Relaxed structures: Fd-3m Mg2GeO4(111) on R-3 CrCl3(0001)

2 cells of Mg2GeO4(111) on 2 of CrCl3(0001), with [1-10] along [2-1-10]; the film is strained by +2.4% and +2.4% in the plane and −1.2% along its normal. The learned potential PET-MAD placed the film on the substrate, for up to three pairs of terminations. DFT then relaxed up to 6 Å on each side of the interface, with the rest of the substrate held and the rest of the film rigid, and the same atoms of each slab alone.

The interface (48 Cl, 16 Cr, 16 Ge, 32 Mg and 64 O atoms), relaxed in r2SCAN+rVV10:
176
Lattice="5.9515 0 0 0 10.3083 0 0 0 53.76" pbc="T T F"
Cl 1.925 0.096 6.815
Cl 4.906 1.619 6.815
Cl 2.096 3.439 6.815
Cl 4.901 5.25 6.815
Cl 1.93 6.773 6.815
Cl 5.072 8.593 6.815
Cr 0 0 8.149
Cr 2.976 1.718 8.144
Cr 2.976 5.154 8.149
Cr 0 6.872 8.144
Cl 4.021 0.099 9.478
Cl 1.051 1.622 9.478
Cl 3.855 3.433 9.478
Cl 1.045 5.253 9.478
Cl 4.027 6.777 9.478
Cl 0.88 8.587 9.478
Cl 5.072 1.721 12.55
Cl 1.925 3.532 12.55
Cl 4.906 5.055 12.55
Cl 2.096 6.875 12.55
Cl 4.901 8.686 12.55
Cl 1.93 10.21 12.55
Cr 0 0 13.879
Cr 0 3.436 13.883
Cr 2.976 5.154 13.879
Cr 2.976 8.59 13.883
Cl 0.88 1.715 15.212
Cl 4.021 3.535 15.212
Cl 1.051 5.059 15.212
Cl 3.855 6.869 15.212
Cl 1.045 8.689 15.212
Cl 4.027 10.213 15.212
Cl 2.096 0.003 18.284
Cl 4.901 1.814 18.284
Cl 1.93 3.337 18.284
Cl 5.072 5.157 18.284
Cl 1.925 6.968 18.284
Cl 4.906 8.492 18.284
Cr 2.976 1.718 19.618
Cr 0 3.436 19.613
Cr 0 6.872 19.618
Cr 2.976 8.59 19.613
Cl 1.045 1.817 20.947
Cl 4.027 3.34 20.947
Cl 0.88 5.151 20.947
Cl 4.021 6.971 20.947
Cl 1.051 8.495 20.947
Cl 3.855 10.305 20.947
Cl 1.91 0.077 24.027
Cl 4.892 1.616 24.031
Cl 2.092 3.436 24.037
Cl 4.888 5.242 24.026
Cl 1.909 6.78 24.034
Cl 5.072 8.586 24.049
Cr 5.945 0.013 25.368
Cr 2.957 1.694 25.356
Cr 2.955 5.173 25.361
Cr 5.935 6.84 25.373
Cl 4.027 0.092 26.708
Cl 1.051 1.615 26.697
Cl 3.896 3.436 26.709
Cl 1.053 5.256 26.721
Cl 4.019 6.757 26.699
Cl 0.886 8.583 26.744
Mg 3.142 3.619 29.147
Mg 5.892 8.64 29.213
O 0.098 0.218 29.59
O 5.537 5.264 29.734
O 4.3 7.733 29.659
O 2.773 0.251 29.752
O 1.496 2.788 29.754
O 2.748 5.333 29.841
O 4.421 2.713 30.156
O 1.289 7.81 30.151
Mg 4.456 0.845 30.342
Mg 2.897 8.761 30.311
Ge 1.39 1.169 30.368
Ge 4.211 6.109 30.42
Mg 1.08 4.595 30.79
Ge 4.249 2.938 31.892
Ge 1.062 7.829 31.897
O 1.24 1.091 32.158
O 4.18 6.236 32.225
O 4.226 1.167 32.281
O 2.721 3.696 32.278
O 5.762 3.717 32.307
O 1.163 6.129 32.296
O 2.588 8.736 32.272
O 5.612 8.796 32.263
Mg 2.728 0.203 33.373
Mg 5.667 0.188 33.38
Mg 1.251 2.815 33.409
Mg 2.679 5.373 33.411
Mg 4.155 7.967 33.377
Mg 5.681 5.364 33.461
O 5.668 1.93 34.605
O 2.734 1.953 34.593
O 1.212 4.509 34.576
O 4.182 4.505 34.605
O 2.693 7.085 34.605
O 5.71 7.107 34.593
O 1.206 9.659 34.605
O 4.187 9.663 34.576
Ge 4.2 2.799 35.178
Ge 1.224 7.953 35.178
Mg 1.218 1.078 35.772
Mg 4.194 6.232 35.772
Ge 1.212 4.51 36.366
Ge 4.188 9.665 36.366
O 2.72 0.225 36.938
O 5.654 0.202 36.95
O 1.231 2.804 36.938
O 2.679 5.356 36.95
O 5.695 5.38 36.938
O 4.206 7.958 36.938
O 4.201 2.8 36.967
O 1.225 7.955 36.967
Mg 2.706 1.937 38.117
Mg 5.681 1.935 38.117
Mg 4.194 4.514 38.118
Mg 2.705 7.09 38.117
Mg 5.681 7.091 38.117
Mg 1.219 9.668 38.118
O 1.212 1.073 39.267
O 4.182 1.068 39.295
O 2.693 3.648 39.296
O 5.71 3.671 39.283
O 1.206 6.223 39.295
O 4.187 6.227 39.267
O 2.734 8.825 39.283
O 5.668 8.803 39.296
Ge 1.224 4.517 39.868
Ge 4.2 9.671 39.868
Mg 4.194 2.796 40.463
Mg 1.218 7.95 40.463
Ge 1.212 1.074 41.056
Ge 4.188 6.228 41.056
O 2.679 1.92 41.64
O 5.695 1.943 41.628
O 4.206 4.522 41.628
O 2.72 7.098 41.628
O 5.654 7.075 41.64
O 1.231 9.676 41.628
O 1.225 4.518 41.657
O 4.201 9.672 41.657
Mg 5.741 3.648 42.821
Mg 1.214 6.21 42.805
Mg 2.694 8.849 42.782
Mg 4.265 1.046 42.873
Mg 2.703 3.691 42.909
Mg 5.66 8.833 42.852
O 5.609 5.408 43.823
O 2.802 0.19 43.984
O 5.82 0.238 43.958
O 1.252 2.833 44.004
O 2.679 5.42 43.97
O 1.156 7.893 43.973
O 4.094 8.054 43.952
O 4.222 2.755 44.164
Ge 4.132 6.34 44.28
Ge 1.335 1.114 44.361
Mg 3.746 9.476 45.6
Mg 0.04 5.044 45.681
Ge 0.985 7.853 45.76
Ge 4.319 2.524 45.938
O 4.435 6.134 45.99
O 1.478 1.123 46.116
O 5.427 8.578 46.301
O 4.506 0.9 46.536
O 1.268 6.251 46.459
O 2.11 8.919 46.539
O 5.669 3.456 46.632
Mg 2.922 5.407 46.678
O 3.059 3.503 46.784
Mg 0.29 10.174 46.8
Mg 1.395 2.729 46.932

The strained slab of Fd-3m Mg2GeO4(111) alone (16 Ge, 32 Mg and 64 O atoms), relaxed in r2SCAN+rVV10:
112
Lattice="5.9515 0 0 0 10.3083 0 0 0 30.72" pbc="T T F"
Mg 3.219 3.685 6.517
Mg 5.833 8.653 6.609
O 0.104 0.227 6.848
O 4.244 7.733 6.921
O 2.778 0.25 7.021
O 1.536 2.804 7.001
O 5.399 5.197 6.995
O 2.664 5.367 7.142
O 1.26 7.788 7.434
O 4.445 2.662 7.456
Mg 4.46 0.808 7.649
Ge 1.401 1.191 7.619
Mg 2.848 8.764 7.573
Ge 4.148 6.117 7.703
Mg 0.994 4.602 8.006
Ge 4.264 2.913 9.187
Ge 1.054 7.814 9.187
O 1.238 1.093 9.411
O 4.164 6.244 9.507
O 2.575 8.731 9.542
O 5.601 8.797 9.516
O 4.227 1.143 9.577
O 2.742 3.68 9.558
O 5.77 3.711 9.584
O 1.145 6.116 9.572
Mg 2.723 0.2 10.647
Mg 5.667 0.183 10.66
Mg 1.258 2.814 10.676
Mg 2.672 5.363 10.677
Mg 5.672 5.354 10.738
Mg 4.146 7.965 10.652
O 2.73 1.948 11.867
O 5.664 1.925 11.88
O 1.207 4.504 11.851
O 4.178 4.499 11.879
O 2.688 7.079 11.88
O 5.705 7.102 11.867
O 1.202 9.653 11.879
O 4.183 9.658 11.851
Ge 4.196 2.794 12.452
Ge 1.22 7.948 12.452
Mg 1.214 1.072 13.047
Mg 4.189 6.226 13.047
Ge 1.208 4.505 13.64
Ge 4.183 9.659 13.64
O 2.715 0.22 14.212
O 5.65 0.197 14.224
O 1.226 2.799 14.212
O 4.197 2.795 14.241
O 2.674 5.351 14.224
O 5.691 5.374 14.212
O 1.221 7.949 14.241
O 4.202 7.953 14.212
Mg 2.701 1.932 15.392
Mg 5.677 1.93 15.391
Mg 4.19 4.509 15.392
Mg 2.701 7.084 15.391
Mg 5.677 7.086 15.392
Mg 1.214 9.663 15.392
O 1.207 1.067 16.541
O 4.183 6.222 16.541
O 4.178 1.063 16.57
O 2.688 3.643 16.57
O 5.705 3.666 16.557
O 1.202 6.217 16.57
O 2.73 8.82 16.557
O 5.664 8.797 16.57
Ge 1.22 4.512 17.142
Ge 4.196 9.666 17.142
Mg 4.189 2.79 17.737
Mg 1.214 7.944 17.737
Ge 1.208 1.069 18.33
Ge 4.183 6.223 18.33
O 2.674 1.915 18.914
O 5.691 1.938 18.903
O 1.221 4.513 18.932
O 4.202 4.517 18.902
O 2.715 7.092 18.903
O 5.65 7.069 18.914
O 1.226 9.671 18.902
O 4.197 9.667 18.932
Mg 4.261 1.04 20.147
Mg 5.737 3.643 20.096
Mg 1.21 6.205 20.079
Mg 2.69 8.844 20.056
Mg 5.655 8.828 20.126
Mg 2.699 3.686 20.183
O 5.605 5.402 21.098
O 5.815 0.232 21.232
O 2.675 5.415 21.245
O 1.152 7.888 21.248
O 4.09 8.049 21.226
O 2.798 0.185 21.258
O 1.247 2.828 21.279
O 4.218 2.75 21.438
Ge 1.331 1.109 21.636
Ge 4.127 6.335 21.554
Mg 3.742 9.47 22.874
Mg 0.036 5.039 22.955
Ge 0.981 7.848 23.035
Ge 4.314 2.518 23.212
O 4.431 6.128 23.265
O 1.473 1.117 23.39
O 5.423 8.573 23.575
O 1.264 6.246 23.733
O 4.502 0.895 23.811
O 2.105 8.914 23.814
O 5.665 3.45 23.906
Mg 2.917 5.402 23.953
O 3.055 3.498 24.058
Mg 0.285 10.168 24.074
Mg 1.39 2.724 24.206

The interface (48 Cl, 16 Cr, 16 Ge, 32 Mg and 64 O atoms), relaxed in r2SCAN+rVV10:
176
Lattice="5.9515 0 0 0 10.3083 0 0 0 56" pbc="T T F"
Cl 1.925 0.096 7.433
Cl 4.906 1.619 7.433
Cl 2.096 3.439 7.433
Cl 4.901 5.25 7.433
Cl 1.93 6.773 7.433
Cl 5.072 8.593 7.433
Cr 0 0 8.767
Cr 2.976 1.718 8.762
Cr 2.976 5.154 8.767
Cr 0 6.872 8.762
Cl 4.021 0.099 10.096
Cl 1.051 1.622 10.096
Cl 3.855 3.433 10.096
Cl 1.045 5.253 10.096
Cl 4.027 6.777 10.096
Cl 0.88 8.587 10.096
Cl 5.072 1.721 13.168
Cl 1.925 3.532 13.168
Cl 4.906 5.055 13.168
Cl 2.096 6.875 13.168
Cl 4.901 8.686 13.168
Cl 1.93 10.21 13.168
Cr 0 0 14.496
Cr 0 3.436 14.501
Cr 2.976 5.154 14.496
Cr 2.976 8.59 14.501
Cl 0.88 1.715 15.83
Cl 4.021 3.535 15.83
Cl 1.051 5.059 15.83
Cl 3.855 6.869 15.83
Cl 1.045 8.689 15.83
Cl 4.027 10.213 15.83
Cl 2.096 0.003 18.902
Cl 4.901 1.814 18.902
Cl 1.93 3.337 18.902
Cl 5.072 5.157 18.902
Cl 1.925 6.968 18.902
Cl 4.906 8.492 18.902
Cr 2.976 1.718 20.236
Cr 0 3.436 20.231
Cr 0 6.872 20.236
Cr 2.976 8.59 20.231
Cl 1.045 1.817 21.565
Cl 4.027 3.34 21.565
Cl 0.88 5.151 21.565
Cl 4.021 6.971 21.565
Cl 1.051 8.495 21.565
Cl 3.855 10.305 21.565
Cl 1.917 0.103 24.639
Cl 4.91 1.613 24.638
Cl 2.093 3.445 24.647
Cl 4.902 5.262 24.657
Cl 1.927 6.77 24.658
Cl 5.08 8.588 24.659
Cr 0.002 0.013 25.986
Cr 2.979 1.718 25.976
Cr 2.978 5.139 25.989
Cr 0.007 6.871 25.989
Cl 4.017 0.088 27.288
Cl 1.062 1.617 27.322
Cl 3.869 3.437 27.288
Cl 1.044 5.263 27.343
Cl 0.909 8.586 27.318
Cl 4.027 6.762 27.352
O 4.952 1.944 29.778
O 1.977 3.712 29.995
O 4.941 8.772 30.022
Mg 4.946 0.289 30.748
Mg 0.459 2.768 30.73
Mg 3.498 2.773 30.735
Mg 0.38 8.025 31.042
Mg 1.974 5.23 31.061
Mg 3.566 8.02 31.053
O 1.973 7.099 31.896
O 1.976 1.88 32.002
O 0.428 4.537 32.096
O 3.525 4.54 32.094
O 4.953 7.019 32.118
O 0.546 9.719 32.062
O 3.405 9.718 32.068
O 4.951 1.926 32.225
Ge 1.975 0.265 32.687
Ge 4.952 5.342 32.737
Mg 1.976 3.546 33.206
Mg 4.953 8.948 33.25
Ge 1.975 7.106 33.814
Ge 4.951 1.955 33.937
O 1.977 5.419 34.367
O 0.51 7.964 34.371
O 3.441 7.96 34.375
O 1.977 0.238 34.477
O 4.954 0.226 34.504
O 0.495 2.81 34.489
O 3.455 2.814 34.484
O 4.954 5.39 34.516
Mg 1.978 1.954 35.628
Mg 0.489 4.53 35.627
Mg 3.466 4.531 35.627
Mg 4.954 7.108 35.628
Mg 0.49 9.685 35.627
Mg 3.465 9.684 35.627
O 0.477 1.088 36.805
O 3.494 1.111 36.793
O 1.972 3.667 36.777
O 4.942 3.662 36.805
O 3.453 6.242 36.805
O 0.518 6.265 36.793
O 1.966 8.817 36.805
O 4.947 8.821 36.777
Ge 4.96 1.957 37.378
Ge 1.984 7.111 37.378
Mg 1.978 0.236 37.972
Mg 4.954 5.39 37.972
Ge 1.972 3.668 38.566
Ge 4.947 8.822 38.566
O 1.99 1.962 39.138
O 0.504 4.538 39.138
O 3.438 4.514 39.15
O 4.966 7.116 39.138
O 0.463 9.669 39.15
O 3.48 9.692 39.138
O 4.961 1.958 39.167
O 1.985 7.112 39.167
Mg 0.489 1.093 40.317
Mg 3.466 1.095 40.318
Mg 4.954 3.672 40.318
Mg 0.49 6.249 40.318
Mg 3.465 6.248 40.317
Mg 1.978 8.826 40.318
O 1.972 0.231 41.467
O 4.942 0.226 41.495
O 0.518 2.829 41.483
O 3.453 2.806 41.496
O 1.966 5.381 41.495
O 4.947 5.385 41.467
O 0.477 7.96 41.496
O 3.494 7.983 41.483
Ge 1.984 3.675 42.068
Ge 4.96 8.829 42.068
Mg 4.954 1.954 42.663
Mg 1.978 7.108 42.663
Ge 1.972 0.232 43.256
Ge 4.947 5.386 43.256
O 0.473 1.037 43.785
O 3.46 1.034 43.788
O 1.937 3.687 43.814
O 4.925 3.686 43.795
O 1.999 8.847 43.831
O 0.442 6.258 43.914
O 3.507 6.26 43.857
O 5.012 8.795 43.903
Mg 3.362 2.735 44.909
Mg 0.432 2.813 44.949
Mg 5.016 0.215 45.049
Mg 3.464 8.051 44.976
Mg 1.977 5.348 45.055
Mg 0.648 8.037 45.116
O 1.829 1.932 45.958
O 4.86 1.934 46.032
O 3.371 4.276 46.14
O 2.122 7.08 46.104
O 0.517 4.399 46.213
O 3.541 9.743 46.25
O 0.624 9.659 46.394
Ge 2.078 0.392 46.771
Ge 4.894 4.73 46.935
O 4.664 6.478 47.098
Mg 1.965 3.655 47.523
Ge 4.591 1.863 47.813
Ge 2.896 6.797 47.756
Mg 4.763 9.28 47.941
O 2.827 1.476 48.123
O 4.947 3.55 48.29
O 2.276 5.361 48.432
O 5.497 0.641 48.557
O 3.246 8.259 48.56

The strained slab of Fd-3m Mg2GeO4(111) alone (16 Ge, 32 Mg and 64 O atoms), relaxed in r2SCAN+rVV10:
112
Lattice="5.9515 0 0 0 10.3083 0 0 0 32" pbc="T T F"
O 4.953 1.934 6.588
O 1.976 3.748 6.811
O 4.954 8.744 6.847
Mg 0.459 2.775 7.517
Mg 3.495 2.775 7.516
Mg 4.954 0.285 7.55
Mg 1.978 5.231 7.918
Mg 0.379 8.018 7.901
Mg 3.577 8.018 7.902
O 1.978 7.102 8.734
O 1.978 1.881 8.806
O 0.429 4.535 8.932
O 3.528 4.536 8.93
O 0.548 9.72 8.889
O 3.409 9.72 8.891
O 4.955 1.923 9.046
O 4.954 7.017 8.963
Ge 1.978 0.272 9.507
Ge 4.954 5.336 9.573
Mg 1.978 3.53 10.028
Mg 4.955 8.963 10.084
Ge 1.978 7.109 10.651
Ge 4.953 1.957 10.756
O 1.98 5.422 11.198
O 0.512 7.968 11.201
O 3.444 7.965 11.206
O 1.98 0.241 11.297
O 4.955 0.23 11.336
O 0.498 2.811 11.316
O 3.457 2.814 11.311
O 4.956 5.391 11.351
Mg 1.981 1.956 12.455
Mg 0.492 4.532 12.455
Mg 3.468 4.533 12.455
Mg 4.956 7.11 12.455
Mg 0.492 9.687 12.455
Mg 3.467 9.686 12.455
O 0.479 1.09 13.633
O 3.496 1.113 13.621
O 1.974 3.669 13.604
O 4.944 3.664 13.633
O 3.455 6.244 13.633
O 0.52 6.267 13.621
O 1.969 8.819 13.633
O 4.949 8.823 13.604
Ge 4.962 1.959 14.205
Ge 1.986 7.113 14.205
Mg 1.98 0.237 14.8
Mg 4.956 5.392 14.8
Ge 1.974 3.67 15.393
Ge 4.95 8.824 15.393
O 1.993 1.964 15.966
O 4.963 1.96 15.995
O 0.506 4.54 15.966
O 3.441 4.516 15.977
O 1.987 7.114 15.995
O 4.968 7.118 15.966
O 0.465 9.671 15.977
O 3.482 9.694 15.966
Mg 0.492 1.095 17.145
Mg 3.468 1.097 17.145
Mg 4.956 3.674 17.145
Mg 3.467 6.25 17.145
Mg 0.492 6.251 17.145
Mg 1.981 8.828 17.145
O 1.974 0.233 18.295
O 4.944 0.228 18.323
O 0.52 2.831 18.311
O 3.455 2.808 18.323
O 1.969 5.382 18.323
O 4.949 5.387 18.295
O 0.479 7.962 18.323
O 3.496 7.985 18.311
Ge 1.986 3.677 18.896
Ge 4.962 8.831 18.896
Mg 4.956 1.955 19.491
Mg 1.98 7.11 19.491
Ge 1.974 0.234 20.084
Ge 4.95 5.388 20.084
O 0.475 1.039 20.613
O 3.462 1.036 20.616
O 1.939 3.689 20.642
O 4.927 3.688 20.623
O 0.444 6.259 20.741
O 3.509 6.262 20.684
O 2.001 8.849 20.659
O 5.014 8.797 20.731
Mg 3.365 2.737 21.736
Mg 0.434 2.815 21.776
Mg 3.466 8.053 21.803
Mg 5.018 0.217 21.877
Mg 1.979 5.35 21.882
Mg 0.65 8.039 21.943
O 1.831 1.934 22.786
O 4.862 1.936 22.86
O 2.125 7.082 22.932
O 3.373 4.278 22.968
O 0.519 4.401 23.04
O 3.543 9.745 23.077
O 0.626 9.661 23.222
Ge 2.08 0.394 23.598
Ge 4.896 4.732 23.763
O 4.667 6.48 23.926
Mg 1.967 3.657 24.351
Ge 4.593 1.865 24.64
Ge 2.898 6.799 24.584
Mg 4.765 9.282 24.768
O 2.829 1.478 24.951
O 4.949 3.552 25.117
O 2.278 5.363 25.259
O 5.499 0.642 25.385
O 3.248 8.261 25.388

The interface (48 Cl, 16 Cr, 16 Ge, 32 Mg and 64 O atoms), relaxed in r2SCAN+rVV10:
176
Lattice="5.9515 0 0 0 10.3083 0 0 0 56" pbc="T T F"
Cl 1.925 0.096 7.274
Cl 4.906 1.619 7.274
Cl 2.096 3.439 7.274
Cl 4.901 5.25 7.274
Cl 1.93 6.773 7.274
Cl 5.072 8.593 7.274
Cr 0 0 8.607
Cr 2.976 1.718 8.603
Cr 2.976 5.154 8.607
Cr 0 6.872 8.603
Cl 4.021 0.099 9.937
Cl 1.051 1.622 9.937
Cl 3.855 3.433 9.937
Cl 1.045 5.253 9.937
Cl 4.027 6.777 9.937
Cl 0.88 8.587 9.937
Cl 5.072 1.721 13.008
Cl 1.925 3.532 13.008
Cl 4.906 5.055 13.008
Cl 2.096 6.875 13.008
Cl 4.901 8.686 13.008
Cl 1.93 10.21 13.008
Cr 0 0 14.337
Cr 0 3.436 14.342
Cr 2.976 5.154 14.337
Cr 2.976 8.59 14.342
Cl 0.88 1.715 15.671
Cl 4.021 3.535 15.671
Cl 1.051 5.059 15.671
Cl 3.855 6.869 15.671
Cl 1.045 8.689 15.671
Cl 4.027 10.213 15.671
Cl 2.096 0.003 18.743
Cl 4.901 1.814 18.743
Cl 1.93 3.337 18.743
Cl 5.072 5.157 18.743
Cl 1.925 6.968 18.743
Cl 4.906 8.492 18.743
Cr 2.976 1.718 20.076
Cr 0 3.436 20.072
Cr 0 6.872 20.076
Cr 2.976 8.59 20.072
Cl 1.045 1.817 21.405
Cl 4.027 3.34 21.405
Cl 0.88 5.151 21.405
Cl 4.021 6.971 21.405
Cl 1.051 8.495 21.405
Cl 3.855 10.305 21.405
Cl 1.927 0.095 24.483
Cl 4.907 1.622 24.48
Cl 2.101 3.44 24.484
Cl 4.898 5.249 24.484
Cl 1.928 6.771 24.482
Cl 5.08 8.592 24.478
Cr 5.946 0.009 25.816
Cr 2.978 1.71 25.82
Cr 2.974 5.142 25.819
Cr 0.002 6.874 25.802
Cl 4.032 0.102 27.135
Cl 1.041 5.25 27.141
Cl 4.018 6.792 27.135
Cl 1.054 1.61 27.151
Cl 3.844 3.434 27.167
Cl 0.873 8.579 27.167
O 3.711 8.588 29.793
O 4.864 5.296 29.9
O 3.063 1.12 30.038
Mg 4.803 7.159 30.215
O 0.412 2.797 30.279
O 1.773 5.318 30.32
Ge 0.193 4.526 30.694
Ge 3.661 10 30.731
Mg 2.688 2.722 30.994
O 5.473 10.227 31.282
Ge 5.854 1.618 31.565
Ge 2.568 5.997 31.805
O 4.107 6.901 32.143
O 4.317 2.131 32.279
O 1.253 7.06 32.331
O 1.408 1.892 32.445
O 2.835 4.354 32.416
O 2.966 9.65 32.402
O 5.915 4.469 32.474
Mg 1.461 8.694 33.432
Mg 2.922 1.048 33.48
Mg 4.339 3.652 33.527
Mg 5.787 6.199 33.454
Mg 4.276 8.632 33.49
Mg 1.404 3.567 33.603
O 1.354 0.119 34.634
O 4.42 0.142 34.621
O 5.818 7.914 34.615
O 2.89 2.721 34.688
O 5.84 2.715 34.715
O 1.392 5.342 34.699
O 4.342 5.357 34.691
O 2.857 7.862 34.688
Ge 5.862 1.005 35.24
Ge 2.858 6.167 35.267
Mg 5.847 4.464 35.844
Mg 2.872 9.618 35.844
Ge 2.865 2.742 36.438
Ge 5.841 7.896 36.438
O 2.884 1.036 37.01
O 5.855 1.032 37.039
O 1.397 3.611 37.01
O 4.332 3.588 37.022
O 2.879 6.186 37.039
O 5.86 6.19 37.01
O 1.356 8.743 37.022
O 4.373 8.766 37.01
Mg 1.383 0.167 38.189
Mg 4.359 0.169 38.19
Mg 5.848 2.746 38.19
Mg 1.383 5.323 38.19
Mg 4.359 5.322 38.189
Mg 2.872 7.9 38.19
O 5.841 4.459 39.339
O 2.865 9.613 39.339
O 1.412 1.903 39.355
O 4.346 1.88 39.368
O 2.86 4.454 39.367
O 1.371 7.034 39.368
O 4.387 7.057 39.355
O 5.836 9.609 39.367
Ge 2.878 2.749 39.94
Ge 5.854 7.903 39.94
Mg 5.847 1.028 40.535
Mg 2.872 6.182 40.535
Ge 5.841 4.46 41.128
Ge 2.865 9.614 41.128
O 1.397 0.175 41.7
O 4.332 0.152 41.712
O 2.879 2.75 41.73
O 5.86 2.754 41.7
O 1.356 5.306 41.712
O 4.373 5.33 41.7
O 2.884 7.908 41.7
O 5.855 7.904 41.73
Mg 1.383 1.887 42.88
Mg 4.359 1.885 42.88
Mg 2.872 4.464 42.88
Mg 1.383 7.04 42.88
Mg 4.359 7.041 42.88
Mg 5.848 9.618 42.88
O 5.849 1.029 43.987
O 1.395 3.605 44.024
O 4.354 3.608 44.017
O 2.872 6.178 44.043
O 5.847 6.187 44
O 2.871 0.998 44.137
O 1.406 8.761 44.13
O 4.344 8.76 44.135
Ge 5.85 4.46 44.581
Ge 2.875 9.617 44.681
Mg 2.875 2.882 45.301
Mg 5.85 7.764 45.252
Ge 5.853 1.09 45.765
Ge 2.875 6.142 45.835
O 5.846 4.496 46.293
O 1.328 1.892 46.403
O 4.424 1.893 46.398
O 1.441 7.003 46.449
O 4.308 7.004 46.449
O 5.853 9.717 46.374
O 2.876 4.53 46.528
O 2.877 9.626 46.608
Mg 2.878 1.186 47.406
Mg 1.278 8.713 47.429
Mg 4.473 8.714 47.429
Mg 1.372 3.64 47.806
Mg 4.403 3.634 47.793
Mg 5.852 6.137 47.765
O 2.886 2.663 48.518
O 5.851 7.983 48.487
O 5.86 4.485 48.724

The strained slab of Fd-3m Mg2GeO4(111) alone (16 Ge, 32 Mg and 64 O atoms), relaxed in r2SCAN+rVV10:
112
Lattice="5.9515 0 0 0 10.3083 0 0 0 32" pbc="T T F"
O 3.782 8.57 6.539
O 4.88 5.329 6.644
O 3.099 1.11 6.782
O 0.4 2.786 7.024
O 1.771 5.304 7.052
Mg 4.881 7.175 7.055
Ge 0.189 4.517 7.432
Ge 3.682 9.984 7.47
Mg 2.693 2.706 7.738
O 5.487 10.212 8.066
Ge 5.854 1.612 8.319
Ge 2.562 5.994 8.533
O 4.096 6.897 8.912
O 4.319 2.129 9.03
O 1.234 7.062 9.044
O 2.967 9.644 9.138
O 1.414 1.894 9.186
O 2.834 4.356 9.155
O 5.913 4.468 9.214
Mg 2.923 1.045 10.22
Mg 5.786 6.196 10.203
Mg 4.275 8.636 10.238
Mg 1.457 8.695 10.162
Mg 1.404 3.567 10.343
Mg 4.337 3.654 10.27
O 1.353 0.119 11.373
O 4.418 0.141 11.364
O 2.89 2.721 11.429
O 1.391 5.344 11.437
O 4.341 5.355 11.435
O 2.851 7.861 11.426
O 5.818 7.912 11.356
O 5.84 2.715 11.455
Ge 5.861 1.005 11.981
Ge 2.857 6.167 12.008
Mg 5.845 4.462 12.585
Mg 2.869 9.617 12.585
Ge 2.863 2.741 13.179
Ge 5.839 7.895 13.179
O 2.882 1.035 13.751
O 5.853 1.031 13.78
O 1.395 3.61 13.751
O 4.33 3.587 13.763
O 2.877 6.185 13.78
O 5.858 6.189 13.751
O 1.354 8.741 13.763
O 4.371 8.764 13.751
Mg 1.381 0.166 14.93
Mg 4.357 0.168 14.93
Mg 5.846 2.744 14.931
Mg 1.381 5.322 14.93
Mg 4.357 5.32 14.93
Mg 2.87 7.899 14.931
O 1.41 1.901 16.096
O 4.344 1.879 16.108
O 2.858 4.453 16.108
O 5.839 4.458 16.08
O 1.369 7.033 16.108
O 4.385 7.056 16.096
O 2.863 9.612 16.08
O 5.834 9.607 16.108
Ge 2.876 2.748 16.681
Ge 5.852 7.902 16.681
Mg 5.845 1.026 17.276
Mg 2.869 6.18 17.276
Ge 5.839 4.459 17.869
Ge 2.863 9.613 17.869
O 1.395 0.174 18.441
O 5.858 2.753 18.441
O 4.371 5.328 18.441
O 2.882 7.907 18.441
O 4.33 0.151 18.453
O 2.877 2.749 18.47
O 1.354 5.305 18.453
O 5.853 7.903 18.47
Mg 1.381 1.885 19.621
Mg 4.357 1.884 19.62
Mg 2.87 4.463 19.621
Mg 1.381 7.038 19.62
Mg 4.357 7.04 19.621
Mg 5.846 9.617 19.621
O 5.847 1.028 20.728
O 5.845 6.186 20.741
O 1.393 3.604 20.765
O 4.352 3.606 20.758
O 2.87 6.177 20.784
O 2.869 0.996 20.878
O 1.404 8.76 20.87
O 4.342 8.758 20.876
Ge 5.848 4.459 21.322
Ge 2.873 9.616 21.422
Mg 2.873 2.881 22.042
Mg 5.848 7.763 21.993
Ge 5.851 1.089 22.506
Ge 2.873 6.141 22.576
O 5.845 4.495 23.034
O 1.326 1.891 23.144
O 4.422 1.892 23.139
O 5.851 9.716 23.115
O 1.439 7.002 23.19
O 4.306 7.002 23.19
O 2.874 4.529 23.269
O 2.874 9.625 23.349
Mg 2.876 1.185 24.147
Mg 1.276 8.712 24.17
Mg 4.471 8.712 24.17
Mg 1.37 3.639 24.547
Mg 4.401 3.633 24.534
Mg 5.85 6.136 24.506
O 5.849 7.982 25.227
O 2.884 2.662 25.259
O 5.858 4.484 25.465
